Relaxed structures: amorphous SiO2/HfO2 with an oxide layer of 75% Mo and 25% Ra

Each slab has the added oxide between SiO2 below and HfO2 above. Learned potentials melted, quenched and relaxed it. DFT then relaxed only its middle, for up to 12 steps.

A slab (Hf24Mo6O116Ra2Si24), relaxed in r2SCAN:
172
Lattice="10.5 0 0 0 10.5 0 0 0 31" pbc="T T F"
O 4.544 0.043 5.542
O 7.251 0.693 5.458
O 0.292 7.362 5.489
O 1.915 9.595 5.614
O 9.718 9.804 5.574
O 3.735 7.748 5.683
O 5.562 2.706 5.932
O 0.119 4.393 5.907
Si 5.759 1.071 6.095
Si 0.486 8.895 6.059
Si 3.477 9.357 6.064
Si 8.717 0.44 6.19
O 9.642 1.796 6.189
O 4.323 5.068 6.189
Si 0.344 5.976 6.386
Si 3.5 6.407 6.645
Si 5.507 4.121 6.804
Si 10.071 3.192 6.901
O 6.832 5.11 6.936
O 1.92 6.02 6.863
O 9.479 6.137 7.315
O 5.866 0.78 7.691
O 8.721 3.647 7.666
O 0.529 8.757 7.693
O 3.595 9.379 7.692
O 8.28 10.356 7.662
Si 8.234 5.179 7.803
O 0.654 3.058 8.117
O 4.152 6.838 8.072
O 6.113 8.684 8.078
O 5.189 3.599 8.312
Si 6.819 10.139 8.345
Si 4.563 8.34 8.496
O 0.574 0.648 8.689
O 3.007 2.188 8.919
Si 1.394 2.018 9.084
Si 0.458 9.596 9.065
O 7.92 5.555 9.347
Si 4.413 2.796 9.502
O 9.543 9.211 9.746
O 6.952 10.327 9.934
O 4.228 8.494 10.082
O 1.54 9.216 10.171
O 5.179 1.605 10.292
O 10.343 6.674 10.485
O 1.169 2.322 10.646
O 4.296 3.912 10.685
Si 9.517 8.056 10.836
Si 7.684 6.056 10.876
O 7.971 7.665 11.023
Si 6.065 0.515 11.098
O 6.124 5.813 11.207
O 9.081 2.467 11.512
Si 4.062 8.846 11.669
Si 1.149 9.556 11.728
Si 0.139 2.017 11.834
Si 5.304 4.537 11.782
O 0.325 0.399 11.884
O 5.201 9.941 11.923
O 0.508 4.184 11.966
O 8.705 5.46 12.013
O 2.012 6.327 12.144
O 7.054 1.097 12.238
Mo 0.176 5.806 12.156
O 10.449 8.474 12.152
O 6.529 3.571 12.269
O 2.644 9.444 12.292
Si 7.751 2.531 12.476
O 4.284 7.556 12.619
O 4.334 5.028 12.991
Si 3.34 6.323 13.107
O 0.377 2.25 13.44
O 4.258 1.446 13.51
O 8.348 2.732 14.008
O 0.035 6.154 13.961
Si 9.786 2.196 14.588
O 2.773 6.437 14.613
O 2.007 0.309 14.723
Mo 3.474 1.122 14.973
O 8.02 8.847 14.97
O 9.455 0.684 15.135
O 4.312 9.55 15.075
O 2.868 2.802 15.508
Hf 1.089 6.545 15.676
O 10.362 2.983 15.847
Ra 7.249 6.447 15.804
O 6.169 3.784 16.006
Mo 8.315 10.107 16.102
O 4.432 0.935 16.733
O 1.417 8.203 16.671
Mo 4.708 9.198 16.742
O 7.542 1.329 16.846
O 9.761 6.334 16.782
Hf 1.524 3.135 16.876
O 4.624 7.483 16.873
O 6.495 9.434 16.961
O 1.517 5.141 17.06
Mo 6.995 3.003 17.311
O 9.317 9.414 17.291
O 8.323 4.117 17.72
O 1.538 1.264 17.771
O 3.374 9.569 18.121
O 3.362 3.172 18.313
Hf 10.209 5.37 18.415
Hf 3.672 1.095 18.609
Hf 1.492 8.668 18.564
O 5.931 3.1 18.737
O 0.387 3.449 18.808
O 0.808 6.901 19.364
Hf 0.537 1.558 19.483
O 5.235 0.662 19.695
Mo 4.098 4.218 19.66
O 5.395 5.541 19.736
O 0.393 9.939 19.67
O 8.936 5.675 19.922
O 9.106 1.346 20.04
O 2.655 5.138 20.046
O 2.358 1.081 20.22
O 2.631 8.456 20.375
O 8.373 8.576 20.668
O 5.539 8.464 20.78
O 4.411 3.239 21.011
Ra 7.619 3.382 21.139
Hf 1.849 6.75 21.246
Hf 9.17 10.242 21.281
Hf 5.548 6.7 21.384
Hf 9.188 6.952 21.403
Hf 5.565 10.284 21.388
Hf 1.929 9.977 21.532
O 0.423 8.339 21.793
O 7.358 0.551 21.975
O 0.353 0.691 22.002
O 0.302 5.793 22.008
O 7.36 6.138 22.029
O 3.736 6.343 22.04
O 3.778 0.19 22.093
O 2.067 4.487 23.658
O 5.566 4.485 23.656
O 9.063 4.487 23.659
O 2.068 9.738 23.655
O 5.565 9.734 23.657
O 9.064 9.737 23.654
O 9.065 1.763 23.85
O 2.065 7.012 23.849
O 9.065 7.012 23.85
O 2.067 1.764 23.851
O 5.565 1.761 23.851
O 5.565 7.01 23.851
Hf 0.315 0.649 24.138
Hf 3.815 0.647 24.142
Hf 7.315 0.647 24.141
Hf 0.314 5.898 24.142
Hf 3.814 5.896 24.139
Hf 7.314 5.896 24.142
Hf 2.067 3.232 25.242
Hf 5.566 3.231 25.24
Hf 9.066 3.232 25.241
Hf 2.066 8.482 25.238
Hf 5.566 8.48 25.24
Hf 9.066 8.483 25.238
O 0.315 4.526 25.614
O 3.816 4.523 25.612
O 7.313 4.523 25.614
O 0.314 9.775 25.607
O 3.815 9.773 25.614
O 7.316 9.773 25.613
O 0.315 2.084 25.666
O 3.815 2.082 25.668
O 7.316 2.082 25.667
O 0.315 7.335 25.666
O 3.814 7.332 25.664
O 7.316 7.332 25.666

A slab (Hf24Mo6O116Ra2Si24), relaxed in r2SCAN:
172
Lattice="10.5 0 0 0 10.5 0 0 0 31" pbc="T T F"
O 6.674 5.241 5.429
O 9.338 4.465 5.57
O 5.724 2.921 5.674
O 8.583 6.984 5.659
O 5.652 0.36 5.803
O 0.932 2.723 5.946
O 3.814 4.537 5.884
O 0.122 8.522 5.901
O 7.84 9.416 5.897
O 5.369 8.294 6.049
O 1.144 0.239 6.144
Si 5.435 4.437 6.128
Si 8.158 5.497 6.059
O 3.397 1.702 6.237
O 3.029 6.829 6.266
Si 9.041 8.372 6.315
Si 5.002 1.686 6.419
Si 0.051 3.935 6.524
Si 6.322 9.556 6.463
Si 1.845 1.586 6.646
O 1.177 5.092 6.746
Si 1.333 9.261 6.748
Si 2.759 5.348 6.847
O 2.973 9.179 6.791
Si 4.019 7.942 6.881
O 5.596 4.886 7.69
O 8.157 5.403 7.686
O 9.838 3.473 7.918
O 8.956 8.503 7.937
O 5.412 1.902 7.965
O 6.14 9.698 8.081
O 1.737 1.59 8.266
O 4.577 7.365 8.318
O 0.969 8.95 8.304
O 3.217 5.222 8.43
Si 8.679 4.283 8.737
Si 4.744 5.787 8.743
Si 9.995 9.21 8.949
O 9.903 0.354 8.999
O 7.448 3.324 9.195
Si 6.165 2.333 9.324
Si 0.741 1.174 9.463
Si 6.014 10.015 9.654
O 6.751 0.946 9.946
O 9.378 5.038 9.983
O 4.947 2.963 10.202
O 5.511 5.695 10.161
O 0.464 2.519 10.309
O 9.751 8.551 10.374
O 6.701 8.78 10.441
O 4.535 10.229 10.36
O 1.456 0.132 10.493
Si 9.331 5.182 11.599
Si 4.264 3.079 11.68
O 2.625 3.366 11.718
Si 6.121 5.479 11.682
Si 1.019 2.917 11.783
O 7.698 5.007 11.876
Si 4.385 0.006 11.981
Si 9.655 8.285 11.96
Si 6.628 8.492 12.045
O 9.844 6.657 12.119
Si 1.384 10.484 12.104
O 10.438 4.096 12.225
O 4.521 1.602 12.344
O 5.098 4.354 12.332
O 6.069 6.981 12.334
O 8.177 8.653 12.542
O 2.903 10.053 12.519
O 0.98 1.495 12.647
O 0.338 9.287 12.575
O 5.58 9.598 12.653
O 7.809 2.598 14.837
O 9.692 8.073 15.125
O 4.059 9.523 15.098
O 7.807 10.216 15.277
Ra 1.958 7.517 15.885
O 5.642 1.155 16.011
Mo 7.538 1.512 16.076
O 5.729 4.283 16.198
Mo 9.252 9.404 16.154
O 0.542 2.762 16.372
O 9.389 0.877 16.531
O 2.877 4.453 16.526
Mo 4.297 10.433 16.508
O 0.306 5.502 16.623
O 6.101 7.038 16.63
O 2.736 0.74 16.739
O 0.559 9.634 16.748
Mo 1.308 4.161 17.244
O 5.861 9.58 17.408
Hf 0.726 1.04 17.585
O 7.72 2.414 17.615
O 8.512 8.834 17.625
Mo 4.889 4.278 17.661
O 3.617 8.892 17.662
O 4.335 2.603 17.916
O 4.145 6.101 17.943
Mo 5.391 7.885 17.93
Ra 8.456 5.847 17.964
O 1.659 2.644 18.451
O 6.231 4.406 18.884
O 1.395 4.968 18.995
O 6.772 7.774 19.151
O 9.82 0.697 19.285
O 1.843 0.393 19.366
O 9.504 3.854 19.407
O 1.855 7.693 19.543
O 4.386 0.473 19.576
O 7.226 0.487 19.585
O 9.563 7.683 19.641
Hf 8.37 2.235 19.716
O 4.41 7.688 19.731
Hf 3.188 2.166 19.756
O 3.874 4.139 19.823
Hf 8.377 9.297 19.832
Hf 3.001 6.018 19.899
Hf 3.037 9.328 19.983
O 6.814 2.55 20.954
Hf 0.281 4.224 20.983
Hf 5.616 4.203 21.048
Hf 0.511 0.65 21.084
Hf 5.771 0.56 21.062
O 1.589 2.441 21.07
O 6.818 5.781 21.109
Hf 0.401 7.546 21.081
Hf 5.857 7.482 21.193
O 1.623 5.813 21.333
O 6.935 9.208 21.294
O 1.609 9.4 21.406
O 4.37 2.241 21.501
O 9.537 2.25 21.481
O 9.576 9.52 21.471
O 9.664 5.827 21.572
O 4.311 5.941 21.552
O 4.365 9.403 21.572
O 0.242 0.609 23.193
O 5.491 0.6 23.189
O 0.236 4.117 23.19
O 5.485 4.104 23.184
O 0.244 7.623 23.2
O 5.492 7.599 23.191
O 2.961 0.607 23.385
O 8.211 0.608 23.389
O 2.956 4.106 23.376
O 8.208 4.113 23.383
O 2.962 7.609 23.388
O 8.214 7.612 23.395
Hf 4.072 2.357 23.665
Hf 9.321 2.362 23.67
Hf 4.076 5.856 23.667
Hf 9.326 5.862 23.679
Hf 4.077 9.357 23.672
Hf 9.33 9.362 23.684
Hf 1.488 0.611 24.778
Hf 6.737 0.605 24.776
Hf 1.488 4.11 24.773
Hf 6.734 4.106 24.772
Hf 1.494 7.612 24.783
Hf 6.739 7.604 24.78
O 0.188 2.369 25.144
O 5.437 2.357 25.142
O 5.441 5.849 25.145
O 5.442 9.353 25.149
O 2.631 2.361 25.195
O 7.879 2.358 25.195
O 0.195 5.866 25.153
O 2.638 5.856 25.194
O 7.884 5.855 25.204
O 0.194 9.37 25.164
O 2.637 9.362 25.2
O 7.883 9.358 25.206

A slab (Hf24Mo6O116Ra2Si24), relaxed in r2SCAN:
172
Lattice="10.5 0 0 0 10.5 0 0 0 31" pbc="T T F"
O 9.456 5.36 5.485
O 6.75 5.894 5.506
O 4.896 7.964 5.481
O 4.37 0.25 5.781
O 0.571 7.324 5.781
O 1.628 4.806 5.867
O 4.18 5.397 5.939
O 2.514 9.02 5.882
Si 5.356 6.507 6.1
O 6.089 2.103 6.248
O 3.513 2.834 6.226
Si 0.357 5.767 6.22
Si 4.083 9.208 6.205
O 0.042 10.028 6.235
Si 8.049 5.33 6.312
Si 1.043 8.726 6.442
Si 3.06 4.377 6.54
Si 4.574 1.642 6.599
O 7.927 3.803 6.82
O 8.487 1.21 7.017
Si 7.349 2.369 7.228
Si 9.803 0.37 7.439
O 8.207 6.273 7.632
O 5.62 6.753 7.682
O 0.142 5.611 7.841
O 4.476 9.098 7.786
O 1.114 8.47 8.034
O 0.369 1.413 8.144
O 4.504 1.344 8.204
O 2.906 4.525 8.163
Si 4.758 7.742 8.62
O 9.441 9.755 8.568
Si 9.351 6.058 8.746
O 6.78 2.412 8.764
O 3.315 7.041 8.786
Si 0.017 8.71 9.192
Si 5.73 1.291 9.306
Si 2.854 5.595 9.397
O 9.621 7.415 9.54
O 6.884 0.113 9.563
Si 0.388 1.616 9.757
O 9.262 4.893 9.847
O 0.712 3.136 10.093
O 1.365 5.656 10.056
O 5.363 8.108 10.075
O 1.689 0.824 10.295
O 9.415 1.202 10.351
Si 0.226 4.584 10.491
O 0.681 9.053 10.62
Si 8.084 0.314 10.69
O 3.788 5.236 10.688
O 5.03 1.46 10.751
O 3.196 9.157 11.06
O 8.566 9.342 11.178
Si 1.85 10.013 11.229
Si 4.633 8.535 11.485
O 7.328 1.014 11.952
Si 5.715 0.877 12.132
O 0.058 4.73 12.086
O 7.692 6.798 12.126
Si 3.781 5.681 12.271
O 5.386 9.763 12.259
O 4.49 7.161 12.358
Mo 8.759 8.039 12.499
O 1.692 0.006 12.753
O 2.267 5.906 12.826
O 10.448 7.262 12.902
O 0.141 2.09 13.111
Si 0.701 5.842 13.121
O 8.228 3.721 13.236
O 4.434 4.473 13.153
O 5.23 1.827 13.334
O 2.72 2.483 13.261
Si 1.56 1.379 13.66
Si 4.168 2.979 13.806
O 8.158 8.782 13.895
Mo 9.711 3.444 13.97
O 0.214 5.04 14.462
O 1.522 1.151 15.194
O 2.537 7.195 15.241
O 4.308 3.044 15.441
O 10.336 9.039 15.545
O 9.329 2.921 15.559
O 8.573 6.776 15.62
Mo 8.996 8.303 16.332
O 4.691 9.581 16.534
O 7.627 9.515 16.581
O 4.329 5.266 16.705
Mo 2.823 6.336 16.684
O 1.503 5.279 17.003
Ra 1.941 10.111 17.064
Mo 4.378 3.434 17.343
Ra 9.336 4.932 17.418
Mo 5.989 9.449 17.641
O 3.207 2.131 17.749
O 6.031 3.069 17.788
O 9.737 7.739 17.881
O 2.936 7.597 17.96
O 6.399 7.692 17.989
O 6.371 0.56 18.296
O 3.978 4.087 19.069
O 4.989 9.187 19.422
O 8.389 3.471 19.568
O 1.188 1.05 19.685
Hf 6.71 2.102 19.709
O 1.053 3.574 19.673
O 8.211 6.229 19.745
O 1.163 8.832 19.691
O 8.45 0.99 19.787
O 1.138 6.321 19.786
O 8.187 8.767 19.804
Hf 2.832 2.389 19.942
O 4.663 6.547 19.93
O 4.688 1.496 19.972
Hf 2.824 7.548 20.039
Hf 6.486 7.589 20.079
Hf 9.933 7.649 20.06
Hf 10.003 2.317 20.222
O 6.268 3.808 20.901
Hf 8.133 4.877 21.207
Hf 4.643 4.996 21.206
Hf 1.244 10.183 21.244
Hf 4.755 10.341 21.199
Hf 1.146 4.936 21.257
O 3.083 9.088 21.323
Hf 8.212 10.127 21.294
O 2.97 3.797 21.411
O 6.385 9.04 21.545
O 9.988 9.041 21.549
O 6.578 1.081 21.6
O 9.897 3.77 21.614
O 2.872 1.083 21.673
O 6.483 6.227 21.721
O 2.856 6.307 21.712
O 9.912 6.3 21.688
O 10.034 1.04 21.77
O 8.199 5.149 23.373
O 1.198 5.152 23.37
O 4.705 5.152 23.372
O 1.198 10.401 23.369
O 4.708 10.401 23.371
O 8.199 10.4 23.374
O 1.197 2.425 23.562
O 4.7 2.426 23.564
O 8.197 2.424 23.57
O 1.2 7.676 23.562
O 4.702 7.676 23.565
O 8.2 7.675 23.567
Hf 2.95 1.312 23.853
Hf 6.449 1.309 23.859
Hf 9.947 1.31 23.856
Hf 2.951 6.562 23.854
Hf 6.451 6.559 23.857
Hf 9.949 6.561 23.855
Hf 1.199 3.896 24.951
Hf 4.7 3.896 24.954
Hf 8.199 3.895 24.957
Hf 1.202 9.146 24.952
Hf 4.703 9.146 24.954
Hf 8.202 9.145 24.956
O 2.949 5.188 25.323
O 6.449 5.186 25.331
O 9.948 5.188 25.328
O 2.951 10.438 25.322
O 6.45 10.436 25.332
O 9.95 10.438 25.329
O 2.948 2.748 25.377
O 6.447 2.745 25.384
O 9.95 2.748 25.381
O 2.951 7.998 25.379
O 6.451 7.995 25.383
O 9.953 7.997 25.38

A slab (Hf24Mo6O116Ra2Si24), relaxed in r2SCAN:
172
Lattice="10.5 0 0 0 10.5 0 0 0 31" pbc="T T F"
O 3.771 7.743 5.422
O 9.585 5.311 5.525
O 9.465 2.635 5.648
O 9.933 0.17 5.7
O 1.26 6.575 5.699
O 5.697 9.625 5.702
O 1.648 9.165 5.8
O 7.476 1.032 6.063
Si 2.315 7.725 6.118
O 9.752 8.157 6.078
O 6.062 6.858 6.193
Si 5.131 8.196 6.209
Si 10.224 6.617 6.263
Si 9.016 1.282 6.416
O 4.958 1.707 6.399
Si 0.182 9.459 6.416
Si 6.038 0.501 6.525
Si 9.757 3.975 6.454
O 5.662 4.224 6.767
O 0.708 3.971 7.171
Si 4.71 3.021 7.337
O 3.136 3.356 7.365
Si 5.891 5.716 7.367
O 8.655 4.036 7.642
O 2.402 7.455 7.728
O 9.818 6.382 7.835
O 4.741 8.423 7.78
O 9.345 1.273 8.037
O 0.458 9.829 7.992
O 6.136 0.165 8.085
Si 1.774 3.389 8.236
O 4.539 5.926 8.259
O 7.151 5.95 8.356
Si 8.667 5.42 8.476
Si 3.788 7.325 8.535
O 1.317 1.88 8.667
Si 0.189 0.711 8.825
O 5.104 2.772 8.881
O 1.996 4.348 9.544
Si 5.679 10.313 9.599
O 4.064 10.043 9.844
O 9.045 5.3 10.058
O 3.454 7.54 10.072
O 6.45 8.989 10.161
O 0.05 0.319 10.368
Si 5.066 2.432 10.424
O 5.982 1.1 10.571
O 3.525 2.086 10.81
Si 3.483 8.937 10.897
O 5.652 3.763 11.127
Si 2.057 4.734 11.136
O 5.872 6.558 11.179
O 1.971 9.193 11.386
O 0.78 5.684 11.467
Si 9.655 5.818 11.471
Si 6.103 8.143 11.519
O 3.564 5.236 11.635
O 9.452 7.388 11.749
Si 0.767 10.246 11.709
Si 5.214 5.183 11.783
O 1.683 3.445 12.033
O 4.643 8.72 12.04
Si 2.617 2.146 12.156
O 1.568 0.948 12.437
O 7.303 8.413 12.575
O 10.057 9.646 12.606
O 7.75 0.451 12.699
O 8.797 5.117 12.686
Si 8.928 8.465 12.831
O 6.053 5.085 13.204
O 3.721 2.307 13.3
O 7.674 2.982 13.567
Si 7.567 4.613 13.619
Mo 7.696 1.22 14.185
O 9.018 8.171 14.453
O 3.329 10.372 14.745
O 3.054 5.657 14.82
O 6.05 0.867 14.873
O 10.485 2.597 14.854
Hf 4.186 1.637 15.046
O 8.713 0.241 15.238
O 7.702 4.997 15.208
O 0.65 9.404 15.502
O 2.593 2.946 15.682
O 5.3 3.354 15.822
Mo 0.934 2.776 16.225
Mo 9.578 8.813 16.163
O 7.8 2.507 16.257
Hf 2.412 9.792 16.316
Mo 2.617 5.882 16.426
Mo 6.792 3.912 16.547
O 2.661 7.711 16.779
O 1.143 4.747 16.927
O 10.114 7.386 16.879
O 3.89 0.95 17.009
O 1.26 1.087 17.051
O 6.353 5.978 17.133
O 7.622 8.393 17.07
O 3.855 5.304 17.437
O 9.586 10.041 17.622
Ra 6.683 0.46 17.725
O 10.234 2.954 17.756
O 5.161 8.575 17.924
Mo 6.572 7.375 18.107
O 6.596 3.724 18.284
O 2.567 9.674 18.364
Hf 3.043 1.146 18.804
Hf 10.181 1.133 18.779
Hf 3.431 7.978 18.998
O 2.471 3.034 19.087
Hf 0.769 4.287 19.069
O 2.063 6.556 19.501
O 7.7 7.028 19.478
O 8.439 1.109 19.716
O 4.82 1.163 19.706
O 5.067 6.822 19.683
O 10.067 5.615 19.788
O 1.28 0.787 19.933
O 10.309 2.871 20.195
Ra 5.014 4.078 20.727
O 3.777 9.034 20.694
O 7.917 4.079 21.066
Hf 8.498 5.954 21.062
O 1.68 4.285 21.179
Hf 8.453 2.21 21.411
Hf 1.484 6.214 21.388
Hf 4.984 0.297 21.482
Hf 1.371 2.239 21.497
O 6.213 9.28 21.479
Hf 5.146 7.654 21.584
O 3.184 1.34 21.972
O 6.609 1.471 21.955
O 6.666 6.387 22.001
O 3.345 6.527 22.045
O 10.178 1.375 22.126
O 10.128 6.53 22.101
O 1.438 2.641 23.692
O 4.944 2.64 23.686
O 8.442 2.641 23.689
O 1.443 7.891 23.702
O 4.945 7.892 23.703
O 8.446 7.894 23.704
O 1.442 0.114 23.89
O 4.943 0.112 23.889
O 8.443 0.113 23.897
O 1.444 5.365 23.89
O 4.944 5.366 23.886
O 8.443 5.368 23.891
Hf 3.193 1.23 24.172
Hf 6.692 1.228 24.174
Hf 10.192 1.231 24.178
Hf 3.194 6.483 24.183
Hf 6.693 6.483 24.183
Hf 10.194 6.484 24.184
Hf 1.442 3.894 25.276
Hf 4.943 3.893 25.271
Hf 8.441 3.892 25.274
Hf 1.443 9.148 25.285
Hf 4.942 9.147 25.286
Hf 8.443 9.145 25.289
O 3.194 2.601 25.642
O 6.691 2.599 25.643
O 10.189 2.601 25.649
O 3.194 5.041 25.704
O 6.69 5.04 25.704
O 10.192 5.041 25.704
O 3.193 7.853 25.656
O 6.694 7.851 25.658
O 10.196 7.853 25.66
O 3.192 10.297 25.707
O 6.689 10.294 25.71
O 10.194 10.296 25.711

A slab (Hf24Mo6O116Ra2Si24), relaxed in r2SCAN:
172
Lattice="10.5 0 0 0 10.5 0 0 0 31" pbc="T T F"
O 0.125 0.099 5.355
O 0.422 7.996 5.413
O 2.744 9.601 5.562
O 8.546 9.056 5.659
O 8.246 1.367 5.779
Si 1.164 9.407 5.821
O 8.871 6.288 5.922
O 7.656 3.997 5.964
Si 9.131 0.048 6.062
Si 9.46 7.758 6.142
O 4.395 0.877 6.512
O 6.388 6.367 6.499
O 4.925 8.612 6.577
Si 7.702 5.45 6.698
Si 3.871 9.848 6.747
Si 7.792 2.586 6.769
O 3.899 6.18 7.219
O 3.931 3.467 7.323
Si 5.206 7.167 7.26
O 6.352 2.299 7.423
O 1.158 9.436 7.432
Si 4.771 2.083 7.555
O 9.299 10.493 7.691
O 9.624 7.905 7.778
O 8.867 2.793 7.98
Si 3.706 4.853 8.155
Si 10.282 9.322 8.239
O 7.91 5.144 8.304
O 3.472 9.816 8.335
O 5.641 7.363 8.825
O 2.251 5.004 8.854
O 4.45 1.598 9.068
Si 8.786 3.986 9.091
O 4.752 4.986 9.401
O 10.258 4.492 9.47
Si 3.671 0.264 9.588
O 10.484 9.388 9.829
Si 1.276 4.397 10.024
O 2.162 0.467 10.114
Si 5.249 6.393 10.065
O 1.672 2.841 10.184
O 7.894 3.814 10.424
O 1.463 7.154 10.403
O 4.129 7.294 10.81
O 4.505 10.225 10.879
Si 0.606 8.444 10.967
O 6.382 5.952 11.125
Si 1.872 1.625 11.198
Si 2.699 7.457 11.499
O 1.344 4.839 11.573
Si 7.434 4.82 11.615
O 9.845 8.014 11.874
O 1.942 8.906 11.863
O 0.587 1.321 12.128
O 3.204 1.664 12.146
Si 4.483 0.657 12.207
O 5.836 1.512 12.183
O 8.498 1.874 12.17
O 8.701 5.622 12.181
O 6.862 3.837 12.796
O 2.772 6.554 12.822
Si 7.078 2.228 12.88
Si 9.505 6.813 12.9
Si 9.815 1.55 13.059
Si 1.679 5.358 13.094
O 0.329 6.202 13.549
O 4.427 10.252 13.57
O 9.394 0.207 13.903
O 10.004 2.788 14.122
O 8.575 7.469 14.058
O 2.149 4.318 14.154
O 7.187 1.585 14.396
Si 8.145 0.378 14.941
O 7.338 9.527 15.281
Mo 3.596 10.265 15.264
O 2.712 1.226 15.375
O 6.36 6.53 15.355
O 2.443 8.992 15.413
Mo 7.603 7.651 15.626
Mo 9.882 3.63 15.819
O 0.125 5.159 15.956
O 8.873 0.852 16.309
O 8.191 3.851 16.353
Ra 3.043 3.708 16.488
O 4.743 10.243 16.638
O 8.789 7.059 16.701
O 0.229 2.708 17.003
O 3.922 7.182 17.142
Ra 0.973 7.514 17.235
O 5.295 4.937 17.368
O 5.702 2.154 17.48
O 6.446 7.968 17.564
O 0.653 0.37 18.019
Hf 6.849 3.681 17.953
Mo 5.3 6.679 17.999
Mo 9.475 0.669 18.06
O 2.105 5.466 18.339
O 8.799 9.516 18.268
Hf 5.208 0.503 18.546
O 8.467 2.184 18.56
O 7.216 5.616 18.772
O 4.082 9.491 19.195
O 3.693 1.638 19.276
O 4.56 6.662 19.77
O 6.806 0.248 19.864
O 6.425 3.31 19.909
O 1.425 3.519 20.092
Hf 2.642 5.573 20.131
O 9.439 7.436 20.145
O 9.475 0.517 20.194
O 1.818 7.572 20.186
O 3.855 3.915 20.325
Hf 8.217 9.193 20.286
O 1.883 0.543 20.535
O 8.983 3.982 20.475
Hf 8.052 5.868 20.53
Hf 2.813 9.232 20.638
Hf 7.884 2.071 20.679
Mo 2.716 2.341 20.662
O 6.91 7.801 20.796
O 1.21 5.584 21.64
Hf 5.405 3.747 21.733
Hf 0.02 3.91 21.781
O 6.53 5.46 21.783
Hf 5.256 7.155 21.804
Hf 0.231 7.396 21.754
Hf 0.235 0.462 21.862
O 1.306 2.245 22.129
O 3.843 2.215 22.106
O 4.066 8.812 22.08
O 1.199 9.165 22.084
O 9.136 9.248 22.106
O 9.309 2.094 22.224
O 6.638 2.291 22.164
O 3.962 5.676 22.198
O 9.309 5.772 22.259
O 5.145 0.391 23.873
O 10.398 0.392 23.885
O 5.145 3.898 23.878
O 10.397 3.895 23.886
O 5.145 7.391 23.875
O 10.398 7.389 23.885
O 2.618 0.391 24.071
O 7.87 0.392 24.075
O 2.616 3.895 24.065
O 7.871 3.893 24.075
O 2.615 7.388 24.071
O 7.869 7.393 24.077
Hf 3.735 2.144 24.353
Hf 8.988 2.142 24.365
Hf 3.736 5.642 24.358
Hf 8.987 5.644 24.369
Hf 3.733 9.14 24.355
Hf 8.985 9.142 24.367
Hf 1.153 0.39 25.466
Hf 6.396 0.391 25.459
Hf 1.153 3.891 25.466
Hf 6.399 3.892 25.463
Hf 1.151 7.389 25.469
Hf 6.395 7.392 25.463
O 5.103 2.143 25.827
O 10.357 2.142 25.84
O 10.355 5.648 25.845
O 5.101 5.651 25.836
O 5.102 9.143 25.828
O 10.358 9.143 25.838
O 2.3 2.144 25.882
O 7.544 2.142 25.887
O 2.3 5.637 25.889
O 7.543 5.64 25.891
O 2.301 9.139 25.888
O 7.544 9.143 25.891
